Relaxed point defects in Gd2TeO2 (I4/mmm)

Each is one defect in a periodic cell, named by the atoms that it adds and removes. Nearby atoms may have rearranged, and its site needn't be the most stable one. Unless it was free, the lattice is the bulk crystal's, which may come from another functional.

One O vacancy (Gd24O23Te12), relaxed in r2SCAN:
59
Lattice="7.9259 -7.9259 0 9.9074 1.9815 6.3085 -19.8148 -3.963 0" pbc="T T T"
Te -11.887 -7.941 0.02
Te -7.921 -7.926 0.002
Te 3.958 -7.926 0.002
Te 7.925 -7.911 0.019
Te -15.851 -3.963 0
Te -7.926 -3.964 0
Te -3.963 -3.962 0
Te 3.962 -3.963 0
Gd -9.885 -9.904 2.007
Gd -5.944 -9.909 2.032
Gd -13.866 -5.952 2.038
Gd -9.913 -5.952 2.036
Gd -5.946 -5.946 2.034
Gd -1.982 -5.943 2.036
Gd 1.981 -5.942 2.032
Gd 5.921 -5.948 2.007
Gd -9.907 -1.983 2.036
Gd -5.943 -1.98 2.035
Gd -1.976 -1.974 2.036
Gd 1.977 -1.974 2.038
O -3.963 -9.908 3.154
O -5.945 -7.927 3.154
O -1.981 -7.926 3.154
O 1.982 -7.925 3.154
O 5.966 -7.904 3.154
O -7.932 -5.95 3.154
O -11.889 -5.94 3.151
O -3.963 -5.944 3.154
O 0 -5.944 3.154
O 3.958 -5.944 3.157
O 11.894 -5.945 3.157
O -9.908 -3.964 3.154
O -5.944 -3.963 3.154
O -1.98 -3.962 3.155
O 1.983 -3.962 3.154
O 5.97 -3.988 3.154
O 9.885 -3.985 3.154
O -7.926 -1.982 3.154
O -3.957 -1.976 3.154
O 0 -1.986 3.151
O 3.963 -1.981 3.154
O 1.956 0.025 3.154
O 5.943 -0.001 3.154
Gd -3.964 -7.926 4.273
Gd 0.001 -7.926 4.273
Gd 3.97 -7.921 4.273
Gd -7.927 -3.965 4.274
Gd -3.962 -3.961 4.274
Gd 0.002 -3.963 4.276
Gd 3.971 -3.967 4.27
Gd 11.882 -3.968 4.273
Gd 7.929 -3.94 4.301
Gd -0.003 -0.023 4.301
Gd 3.955 0.004 4.27
Gd 7.924 0 4.276
Te 5.96 -5.946 6.289
Te 9.892 -5.943 6.289
Te -1.981 -1.987 6.307
Te 9.907 -1.976 6.307
